Relaxed structures from a DFT study of HNEt2 adsorbed on bare Co(0001)

They can include metastable forms and reference structures, such as a clean host or a free molecule. Learned potentials proposed many of the starting structures, and made any amorphous part.

A slab (C4Co64H11N, net moment 115.3 μB), relaxed in r2SCAN+rVV10 with the first 32 atoms held:
80
Lattice="9.8533 0 0 -4.9267 8.5332 0 0 0 27" pbc="T T F"
Co 0 1.422 5
Co 2.463 1.422 5
Co 4.927 1.422 5
Co 7.39 1.422 5
Co -1.232 3.555 5
Co 1.232 3.555 5
Co 3.695 3.555 5
Co 6.158 3.555 5
Co -2.463 5.689 5
Co 0 5.689 5
Co 2.463 5.689 5
Co 4.927 5.689 5
Co -3.695 7.822 5
Co -1.232 7.822 5
Co 1.232 7.822 5
Co 3.695 7.822 5
Co 1.232 0.711 7.001
Co 3.695 0.711 7.001
Co 6.158 0.711 7.001
Co 8.622 0.711 7.001
Co 0 2.844 7.001
Co 2.463 2.844 7.001
Co 4.927 2.844 7.001
Co 7.39 2.844 7.001
Co -1.232 4.978 7.001
Co 1.232 4.978 7.001
Co 3.695 4.978 7.001
Co 6.158 4.978 7.001
Co -2.463 7.111 7.001
Co 0 7.111 7.001
Co 2.463 7.111 7.001
Co 4.927 7.111 7.001
Co 7.348 1.45 9.049
Co 1.192 3.587 9.049
Co 3.649 7.841 9.049
Co -0.017 1.433 9.088
Co 2.403 1.435 9.098
Co 4.882 1.449 9.053
Co -1.276 3.578 9.051
Co 3.655 3.578 9.05
Co 6.117 3.58 9.07
Co -2.509 5.713 9.051
Co -0.043 5.713 9.063
Co 2.421 5.713 9.063
Co 4.888 5.713 9.053
Co -1.269 7.845 9.054
Co 1.189 7.847 9.062
Co -3.737 7.87 9.097
Co 3.671 0.729 10.978
Co 6.126 0.733 10.983
Co 8.568 0.734 10.956
Co -0.046 2.879 10.959
Co 2.429 2.882 10.972
Co 4.89 2.866 10.987
Co 7.357 2.863 10.996
Co -1.268 4.997 10.988
Co 1.196 4.999 10.99
Co 3.659 4.997 10.986
Co 6.123 4.999 10.989
Co -2.491 7.12 10.969
Co -0.032 7.127 10.987
Co 2.425 7.131 10.989
Co 4.879 7.121 10.974
Co 1.198 0.731 11.222
H 3.732 0.547 13.339
N 1.023 0.796 13.347
H 0.141 1.31 13.365
H 4.91 7.531 13.396
H 2.133 2.552 13.493
H -3.264 7.408 13.884
C -4.162 8.02 13.992
C 2.008 1.635 14.081
C 3.343 0.954 14.282
H 4.074 1.676 14.648
H 3.288 0.13 14.996
H 1.589 1.933 15.05
C -4.612 8.106 15.441
H 9.289 0.215 15.54
H 4.967 7.111 15.794
H -3.831 8.489 16.099

A slab (C4Co64H11N, net moment 115.4 μB), relaxed in r2SCAN+rVV10 with the first 32 atoms held:
80
Lattice="9.8533 0 0 -4.9267 8.5332 0 0 0 27" pbc="T T F"
Co 0 1.422 5
Co 2.463 1.422 5
Co 4.927 1.422 5
Co 7.39 1.422 5
Co -1.232 3.555 5
Co 1.232 3.555 5
Co 3.695 3.555 5
Co 6.158 3.555 5
Co -2.463 5.689 5
Co 0 5.689 5
Co 2.463 5.689 5
Co 4.927 5.689 5
Co -3.695 7.822 5
Co -1.232 7.822 5
Co 1.232 7.822 5
Co 3.695 7.822 5
Co 1.232 0.711 7.001
Co 3.695 0.711 7.001
Co 6.158 0.711 7.001
Co 8.622 0.711 7.001
Co 0 2.844 7.001
Co 2.463 2.844 7.001
Co 4.927 2.844 7.001
Co 7.39 2.844 7.001
Co -1.232 4.978 7.001
Co 1.232 4.978 7.001
Co 3.695 4.978 7.001
Co 6.158 4.978 7.001
Co -2.463 7.111 7.001
Co 0 7.111 7.001
Co 2.463 7.111 7.001
Co 4.927 7.111 7.001
Co 4.881 5.71 9.05
Co -0.043 1.444 9.05
Co 4.887 1.443 9.052
Co 7.349 1.446 9.069
Co 2.423 1.452 9.05
Co -1.277 3.578 9.052
Co 1.189 3.579 9.062
Co 3.654 3.579 9.061
Co 6.12 3.577 9.05
Co -2.504 5.737 9.092
Co -0.037 5.71 9.052
Co 2.421 5.712 9.059
Co -3.713 7.832 9.098
Co -1.292 7.834 9.097
Co 1.187 7.848 9.05
Co 3.658 7.847 9.052
Co 1.194 0.748 10.965
Co 3.664 0.746 10.974
Co 6.122 0.73 10.986
Co 8.586 0.733 10.986
Co -0.035 2.863 10.988
Co 2.429 2.867 10.991
Co 4.893 2.863 10.989
Co 7.356 2.867 10.997
Co -1.262 4.984 10.967
Co 1.199 4.994 10.985
Co 3.658 4.992 10.984
Co 6.118 4.977 10.962
Co -0.025 7.127 10.974
Co 2.428 7.131 10.976
Co 4.877 7.125 10.973
Co -2.497 7.134 11.229
H 5.166 6.8 13.172
H 0.136 6.998 13.319
N -2.614 7.093 13.365
H 3.377 0.364 13.521
H -2.347 6.126 13.543
C -3.993 7.263 13.889
H -4.21 8.334 13.895
C -1.648 7.966 14.091
C -0.307 7.297 14.278
H 0.396 7.981 14.756
H -0.395 6.398 14.896
H -2.064 8.231 15.068
H 5.803 5.539 15.183
C 5.641 6.617 15.246
H 4.612 6.779 15.571
H -3.551 7.022 16.015

A slab (C4Co64H11N, net moment 115.4 μB), relaxed in r2SCAN+rVV10 with the first 32 atoms held:
80
Lattice="9.8533 0 0 -4.9267 8.5332 0 0 0 27" pbc="T T F"
Co 0 1.422 5
Co 2.463 1.422 5
Co 4.927 1.422 5
Co 7.39 1.422 5
Co -1.232 3.555 5
Co 1.232 3.555 5
Co 3.695 3.555 5
Co 6.158 3.555 5
Co -2.463 5.689 5
Co 0 5.689 5
Co 2.463 5.689 5
Co 4.927 5.689 5
Co -3.695 7.822 5
Co -1.232 7.822 5
Co 1.232 7.822 5
Co 3.695 7.822 5
Co 1.232 0.711 7.001
Co 3.695 0.711 7.001
Co 6.158 0.711 7.001
Co 8.622 0.711 7.001
Co 0 2.844 7.001
Co 2.463 2.844 7.001
Co 4.927 2.844 7.001
Co 7.39 2.844 7.001
Co -1.232 4.978 7.001
Co 1.232 4.978 7.001
Co 3.695 4.978 7.001
Co 6.158 4.978 7.001
Co -2.463 7.111 7.001
Co 0 7.111 7.001
Co 2.463 7.111 7.001
Co 4.927 7.111 7.001
Co -0.038 1.448 9.048
Co -0.046 5.713 9.048
Co -3.741 7.843 9.048
Co 2.448 1.434 9.103
Co 4.866 1.435 9.104
Co 7.345 1.449 9.051
Co -1.273 3.581 9.068
Co 1.192 3.576 9.051
Co 3.654 3.586 9.053
Co 6.118 3.577 9.052
Co -2.501 5.712 9.052
Co 2.421 5.713 9.058
Co 4.887 5.713 9.061
Co 1.194 7.846 9.051
Co 3.653 7.846 9.058
Co -1.274 7.874 9.095
Co 1.185 0.72 10.968
Co 6.134 0.727 10.978
Co 8.591 0.732 10.974
Co -0.037 2.865 10.979
Co 2.424 2.878 10.976
Co 4.898 2.881 10.977
Co 7.354 2.865 10.986
Co -1.267 5.004 10.996
Co 1.194 5.001 10.978
Co 3.663 5.002 10.987
Co 6.125 4.997 10.989
Co -2.502 7.116 10.966
Co -0.033 7.12 10.963
Co 2.431 7.126 10.978
Co 4.891 7.128 10.986
Co 3.665 0.742 11.269
H 6.421 0.551 13.185
H 2.142 2.959 13.268
H 1.494 0.458 13.366
N 3.58 0.644 13.422
H -1.217 8.167 13.478
H 4.782 2.297 13.91
C 2.245 0.922 14.018
C 5.96 0.511 14.181
C 4.652 1.263 14.244
C 1.96 2.397 14.194
H 0.909 2.54 14.449
H 0.908 7.99 14.442
H 6.678 0.956 14.872
H 2.182 0.417 14.992
H 2.57 2.849 14.977
H 4.312 1.294 15.288

The free adsorbate (C4H11N), relaxed in r2SCAN+rVV10:
16
C4H11N
C 1.873 0.54 -0.238
C 0.488 1.161 -0.297
N -0.46 0.311 -1.013
C -0.778 -0.962 -0.374
C -1.344 -0.885 1.043
H 1.891 -0.356 0.385
H 2.209 0.264 -1.239
H 2.586 1.247 0.187
H 0.161 1.41 0.726
H 0.541 2.105 -0.844
H -1.319 0.828 -1.162
H 0.125 -1.578 -0.374
H -1.492 -1.474 -1.024
H -1.609 -1.881 1.404
H -0.626 -0.461 1.747
H -2.246 -0.268 1.07

A slab (C4Co64H11N, net moment 103.6 μB), relaxed in rev-vdW-DF2 with the first 32 atoms held:
80
Lattice="9.8918 0 0 -4.9459 8.5665 0 0 0 27.1053" pbc="T T F"
Co 0 1.428 5.019
Co 2.473 1.428 5.019
Co 4.946 1.428 5.019
Co 7.419 1.428 5.019
Co -1.237 3.569 5.019
Co 1.237 3.569 5.019
Co 3.709 3.569 5.019
Co 6.182 3.569 5.019
Co -2.473 5.711 5.019
Co 0 5.711 5.019
Co 2.473 5.711 5.019
Co 4.946 5.711 5.019
Co -3.709 7.853 5.019
Co -1.237 7.853 5.019
Co 1.237 7.853 5.019
Co 3.709 7.853 5.019
Co 1.237 0.714 7.028
Co 3.709 0.714 7.028
Co 6.182 0.714 7.028
Co 8.656 0.714 7.028
Co 0 2.855 7.028
Co 2.473 2.855 7.028
Co 4.946 2.855 7.028
Co 7.419 2.855 7.028
Co -1.237 4.997 7.028
Co 1.237 4.997 7.028
Co 3.709 4.997 7.028
Co 6.182 4.997 7.028
Co -2.473 7.139 7.028
Co 0 7.139 7.028
Co 2.473 7.139 7.028
Co 4.946 7.139 7.028
Co 0.032 1.411 9.092
Co 2.465 1.411 9.092
Co 4.954 1.425 9.063
Co 7.428 1.427 9.062
Co -1.231 3.561 9.064
Co 1.247 3.567 9.059
Co 3.72 3.563 9.063
Co 6.192 3.564 9.07
Co -2.465 5.704 9.062
Co 0.009 5.705 9.068
Co 2.482 5.706 9.067
Co 4.958 5.705 9.064
Co -1.224 7.846 9.063
Co 1.246 7.847 9.067
Co 3.717 7.845 9.058
Co -3.698 7.869 9.091
Co 3.733 0.705 11.001
Co 6.192 0.711 11.011
Co 8.637 0.714 10.986
Co -0.007 2.87 10.989
Co 2.482 2.87 10.993
Co 4.954 2.854 11.009
Co 7.426 2.851 11.021
Co -1.231 4.992 11.016
Co 1.243 4.996 11.015
Co 3.715 4.992 11.014
Co 6.189 4.991 11.011
Co -2.454 7.119 10.995
Co 0.012 7.13 11.014
Co 2.476 7.134 11.014
Co 4.94 7.124 10.993
Co 1.25 0.707 11.193
N 1.052 0.78 13.32
H 0.16 1.299 13.304
H 4.965 7.531 13.345
H 3.796 0.592 13.368
H 2.148 2.555 13.479
H -3.259 7.427 13.915
C -4.171 8.039 13.974
C 2.018 1.634 14.074
C 3.359 0.969 14.313
H 4.066 1.703 14.726
H 3.295 0.122 15.011
H 1.568 1.937 15.037
H 9.245 0.209 15.449
C -4.694 8.14 15.403
H 4.916 7.138 15.757
H -3.947 8.544 16.1

A slab (C4Co64H11N, net moment 105.7 μB), relaxed in vdW-DF2 with the first 32 atoms held:
80
Lattice="10.2031 0 0 -5.1016 8.8362 0 0 0 27.9585" pbc="T T F"
Co 0 1.472 5.178
Co 2.55 1.472 5.178
Co 5.102 1.472 5.178
Co 7.652 1.472 5.178
Co -1.276 3.681 5.178
Co 1.276 3.681 5.178
Co 3.826 3.681 5.178
Co 6.377 3.681 5.178
Co -2.55 5.891 5.178
Co 0 5.891 5.178
Co 2.55 5.891 5.178
Co 5.102 5.891 5.178
Co -3.826 8.1 5.178
Co -1.276 8.1 5.178
Co 1.276 8.1 5.178
Co 3.826 8.1 5.178
Co 1.276 0.736 7.249
Co 3.826 0.736 7.249
Co 6.377 0.736 7.249
Co 8.928 0.736 7.249
Co 0 2.945 7.249
Co 2.55 2.945 7.249
Co 5.102 2.945 7.249
Co 7.652 2.945 7.249
Co -1.276 5.155 7.249
Co 1.276 5.155 7.249
Co 3.826 5.155 7.249
Co 6.377 5.155 7.249
Co -2.55 7.363 7.249
Co 0 7.363 7.249
Co 2.55 7.363 7.249
Co 5.102 7.363 7.249
Co 5.114 1.467 9.349
Co 7.666 1.469 9.349
Co 1.288 3.676 9.347
Co 3.841 3.671 9.348
Co -2.54 5.88 9.348
Co 5.117 5.88 9.348
Co -1.259 8.089 9.349
Co 3.836 8.09 9.345
Co 0.039 1.45 9.392
Co 2.542 1.45 9.388
Co -1.266 3.67 9.351
Co 6.39 3.673 9.362
Co 0.012 5.882 9.357
Co 2.563 5.882 9.356
Co -3.811 8.118 9.387
Co 1.288 8.091 9.356
Co 3.856 0.725 11.339
Co 8.912 0.732 11.333
Co -0.003 2.957 11.338
Co 2.564 2.957 11.335
Co -2.527 7.337 11.338
Co 5.096 7.34 11.33
Co 6.389 0.73 11.356
Co 5.111 2.939 11.355
Co 7.664 2.937 11.365
Co -1.266 5.145 11.361
Co 1.285 5.149 11.36
Co 3.835 5.145 11.357
Co 6.387 5.146 11.356
Co 0.015 7.352 11.359
Co 2.558 7.355 11.358
Co 1.297 0.722 11.591
H 0.208 1.274 13.846
H 3.871 0.645 13.947
N 1.097 0.769 13.865
H 5.193 7.766 13.881
H 2.176 2.559 14.055
H -3.363 7.685 14.477
C -4.281 8.274 14.517
C 2.058 1.643 14.639
C 3.423 0.994 14.882
H 4.101 1.732 15.318
H 3.364 0.145 15.567
H 1.606 1.927 15.597
H 9.569 0.129 15.99
C 5.373 8.352 15.952
H 5.111 7.347 16.291
H -4.105 8.764 16.656

The free adsorbate (C4H11N), relaxed in rev-vdW-DF2:
16
C4H11N
C 2.478 -0.019 -0.176
C 1.155 -0.514 0.387
N 0.027 0.124 -0.284
C -1.269 -0.258 0.265
C -2.398 0.498 -0.419
H 2.536 -0.214 -1.256
H 2.592 1.065 -0.02
H 3.325 -0.517 0.317
H 1.062 -1.602 0.231
H 1.131 -0.354 1.49
H 0.132 1.142 -0.227
H -1.321 -0.098 1.367
H -1.391 -1.343 0.105
H -3.374 0.193 -0.019
H -2.297 1.583 -0.26
H -2.388 0.312 -1.502

The free adsorbate (C4H11N), relaxed in vdW-DF2:
16
C4H11N
C 2.503 -0.021 -0.179
C 1.17 -0.518 0.393
N 0.028 0.132 -0.282
C -1.285 -0.258 0.27
C -2.422 0.501 -0.425
H 2.558 -0.216 -1.251
H 2.617 1.055 -0.023
H 3.342 -0.519 0.311
H 1.074 -1.597 0.231
H 1.15 -0.359 1.486
H 0.132 1.144 -0.206
H -1.34 -0.095 1.361
H -1.402 -1.334 0.107
H -3.391 0.195 -0.025
H -2.323 1.579 -0.269
H -2.411 0.311 -1.499
